Relaxed crystal structures

HgGa2Se2 (P-3m1), relaxed in HSE06+D3:
{"group": "P-3m1", "cell": {"a": 3.706, "c": 10.488}, "sites": [["Hg", "1a", 0, 0, 0], ["Ga", "2c", 0, 0, 0.2437], ["Se", "2d", "1/3", "2/3", 0.356]]}

GaAsHBr (P3m1), relaxed in HSE06+D3:
{"group": "P3m1", "cell": {"a": 4.045, "c": 6.234}, "sites": [["Br", "1a", 0, 0, 0], ["Ga", "1a", 0, 0, 0.3722], ["As", "1b", "1/3", "2/3", 0.486], ["H", "1b", "1/3", "2/3", 0.7266]]}

GaAsHI (P3m1), relaxed in HSE06+D3:
{"group": "P3m1", "cell": {"a": 4.073, "c": 6.608}, "sites": [["I", "1a", 0, 0, 0], ["Ga", "1a", 0, 0, 0.3807], ["As", "1b", "1/3", "2/3", 0.489], ["H", "1b", "1/3", "2/3", 0.7167]]}

GaPHI (P3m1), relaxed in HSE06+D3:
{"group": "P3m1", "cell": {"a": 3.949, "c": 6.53}, "sites": [["I", "1a", 0, 0, 0], ["Ga", "1a", 0, 0, 0.3847], ["P", "1b", "1/3", "2/3", 0.4893], ["H", "1b", "1/3", "2/3", 0.7057]]}

Ga2As2H2ICl (Pm), relaxed in HSE06+D3:
{"group": "Pm", "cell": {"a": 6.987, "b": 4.057, "c": 6.347, "beta": 89.62}, "sites": [["I", "1a", 0, 0, 0], ["Cl", "1b", 0.498, 0.5, 0.0196], ["Ga", "1a", -0.003, 0, 0.3975], ["Ga", "1b", 0.4974, 0.5, 0.3619], ["As", "1a", 0.3362, 0, 0.4867], ["As", "1b", 0.824, 0.5, 0.4974], ["H", "1a", 0.3579, 0, 0.722], ["H", "1b", 0.7996, 0.5, 0.7326]]}

Ga2As2HBr (P3m1), relaxed in HSE06+D3:
{"group": "P3m1", "cell": {"a": 4.007, "c": 9.372}, "sites": [["Br", "1a", 0, 0, 0], ["Ga", "1a", 0, 0, 0.248], ["As", "1b", "1/3", "2/3", 0.3319], ["Ga", "1b", "1/3", "2/3", 0.59], ["As", "1c", "2/3", "1/3", 0.67], ["H", "1c", "2/3", "1/3", 0.8299]]}

Ga2As2HBr (R3m), relaxed in HSE06+D3:
{"group": "R3m", "cell": {"a": 4.001, "c": 28.327}, "sites": [["Br", "3a", 0, 0, 0], ["Ga", "3a", 0, 0, 0.082], ["As", "3a", 0, 0, 0.7766], ["Ga", "3a", 0, 0, 0.862], ["As", "3a", 0, 0, 0.5554], ["H", "3a", 0, 0, 0.6084]]}

Ga2As2H2ICl (P3m1), relaxed in HSE06+D3:
{"group": "P3m1", "cell": {"a": 4.059, "c": 12.45}, "sites": [["I", "1b", "1/3", "2/3", 0], ["Ga", "1b", "1/3", "2/3", 0.2027], ["As", "1a", 0, 0, 0.2597], ["H", "1a", 0, 0, 0.38], ["Cl", "1c", "2/3", "1/3", 0.5025], ["Ga", "1c", "2/3", "1/3", 0.6775], ["As", "1a", 0, 0, 0.7334], ["H", "1a", 0, 0, 0.8541]]}

Ga2As2H2ICl (P3m1), relaxed in HSEsol:
{"group": "P3m1", "cell": {"a": 4.065, "c": 12.713}, "sites": [["I", "1b", "1/3", "2/3", 0], ["Ga", "1b", "1/3", "2/3", 0.1979], ["As", "1a", 0, 0, 0.2538], ["H", "1a", 0, 0, 0.3721], ["Cl", "1c", "2/3", "1/3", 0.5042], ["Ga", "1c", "2/3", "1/3", 0.6748], ["As", "1a", 0, 0, 0.7296], ["H", "1a", 0, 0, 0.8482]]}

Ga2As2H2ICl (R3m), relaxed in HSE06+D3:
{"group": "R3m", "cell": {"a": 4.059, "c": 37.541}, "sites": [["I", "3a", 0, 0, 0], ["Ga", "3a", 0, 0, 0.0672], ["As", "3a", 0, 0, 0.4195], ["H", "3a", 0, 0, 0.4594], ["Cl", "3a", 0, 0, 0.1681], ["Ga", "3a", 0, 0, 0.2261], ["As", "3a", 0, 0, 0.5781], ["H", "3a", 0, 0, 0.6181]]}

Ga5As5H5I2BrCl2 (P3m1), relaxed in HSE06+D3:
{"group": "P3m1", "cell": {"a": 4.057, "c": 31.089}, "sites": [["I", "1b", "1/3", "2/3", 0], ["Ga", "1b", "1/3", "2/3", 0.0811], ["As", "1a", 0, 0, 0.104], ["H", "1a", 0, 0, 0.1522], ["Cl", "1c", "2/3", "1/3", 0.2013], ["Ga", "1c", "2/3", "1/3", 0.2713], ["As", "1a", 0, 0, 0.2938], ["H", "1a", 0, 0, 0.3421], ["I", "1b", "1/3", "2/3", 0.4005], ["Ga", "1b", "1/3", "2/3", 0.4817], ["As", "1a", 0, 0, 0.5046], ["H", "1a", 0, 0, 0.5528], ["Cl", "1c", "2/3", "1/3", 0.602], ["Ga", "1c", "2/3", "1/3", 0.672], ["As", "1b", "1/3", "2/3", 0.6944], ["H", "1b", "1/3", "2/3", 0.7426], ["Br", "1a", 0, 0, 0.7961], ["Ga", "1a", 0, 0, 0.8708], ["As", "1c", "2/3", "1/3", 0.8934], ["H", "1c", "2/3", "1/3", 0.9418]]}

Ga5As5H5I2BrCl2 (Pmn21), relaxed in HSE06+D3:
{"group": "Pmn2_1", "cell": {"a": 4.043, "b": 39.402, "c": 5.684}, "sites": [["Ga", "2a", 0, 0.0253, 0.0042], ["Br", "2a", 0, 0.0718, 0.7521], ["As", "2a", 0, 0.9763, 0.7428], ["H", "2a", 0, 0.9446, 0.8889], ["Ga", "2a", 0, 0.2194, 0.0038], ["Cl", "2a", 0, 0.2631, 0.7696], ["As", "2a", 0, 0.1698, 0.7445], ["H", "2a", 0, 0.139, 0.899], ["Ga", "2a", 0, 0.833, 0.0043], ["Cl", "2a", 0, 0.8765, 0.7674], ["As", "2a", 0, 0.7836, 0.7445], ["H", "2a", 0, 0.7528, 0.8994], ["Ga", "2a", 0, 0.421, 0], ["I", "2a", 0, 0.4731, 0.7425], ["As", "2a", 0, 0.3721, 0.7376], ["H", "2a", 0, 0.3406, 0.886], ["Ga", "2a", 0, 0.6306, 0.0004], ["I", "2a", 0, 0.6827, 0.7441], ["As", "2a", 0, 0.5818, 0.7374], ["H", "2a", 0, 0.5504, 0.8869]]}

Ga5As5H5I2BrCl2 (Pmn21), relaxed in HSE06+D3:
{"group": "Pmn2_1", "cell": {"a": 4.03, "b": 37.73, "c": 5.852}, "sites": [["Ga", "2a", 0, 0.024, 0], ["Ga", "2a", 0, 0.1646, 0.4889], ["Ga", "2a", 0, 0.4179, 0.9916], ["Ga", "2a", 0, 0.6328, 0.9923], ["Ga", "2a", 0, 0.786, 0.4881], ["As", "2a", 0, 0.2146, 0.2241], ["As", "2a", 0, 0.3682, 0.725], ["As", "2a", 0, 0.5834, 0.7253], ["As", "2a", 0, 0.8361, 0.2242], ["As", "2a", 0, 0.9744, 0.7331], ["H", "2a", 0, 0.2493, 0.3489], ["H", "2a", 0, 0.3338, 0.8531], ["H", "2a", 0, 0.5489, 0.8538], ["H", "2a", 0, 0.8707, 0.349], ["H", "2a", 0, 0.939, 0.849], ["I", "2a", 0, 0.4714, 0.7319], ["I", "2a", 0, 0.6855, 0.7265], ["Br", "2a", 0, 0.0698, 0.7316], ["Cl", "2a", 0, 0.1216, 0.238], ["Cl", "2a", 0, 0.7425, 0.2406]]}

GaAsHI (Pmn21), relaxed in HSE06+D3:
{"group": "Pmn2_1", "cell": {"a": 4.071, "b": 8.163, "c": 5.805}, "sites": [["Ga", "2a", 0, 0.1207, 0], ["As", "2a", 0, 0.8902, 0.2671], ["H", "2a", 0, 0.7349, 0.1287], ["I", "2a", 0, 0.37, 0.2578]]}

Ga5As5H5I2BrCl2 (Pmn21), relaxed in HSE06+D3:
{"group": "Pmn2_1", "cell": {"a": 4.053, "b": 33.27, "c": 6.685}, "sites": [["Ga", "2a", 0, 0.0134, 0.019], ["As", "2a", 0, 0.0169, 0.3829], ["H", "2a", 0, 0.0608, 0.4307], ["Br", "2a", 0, 0.0782, 0.8838], ["Ga", "2a", 0, 0.2104, -0.0008], ["As", "2a", 0, 0.2076, 0.365], ["H", "2a", 0, 0.2506, 0.433], ["Cl", "2a", 0, 0.2718, 0.887], ["Ga", "2a", 0, 0.8231, 0], ["As", "2a", 0, 0.8205, 0.3653], ["H", "2a", 0, 0.8636, 0.4323], ["Cl", "2a", 0, 0.8843, 0.885], ["Ga", "2a", 0, 0.4063, 0.029], ["As", "2a", 0, 0.4128, 0.3912], ["H", "2a", 0, 0.4573, 0.4256], ["I", "2a", 0, 0.4765, 0.8816], ["Ga", "2a", 0, 0.6171, 0.0302], ["As", "2a", 0, 0.6239, 0.3918], ["H", "2a", 0, 0.6684, 0.425], ["I", "2a", 0, 0.6873, 0.8832]]}
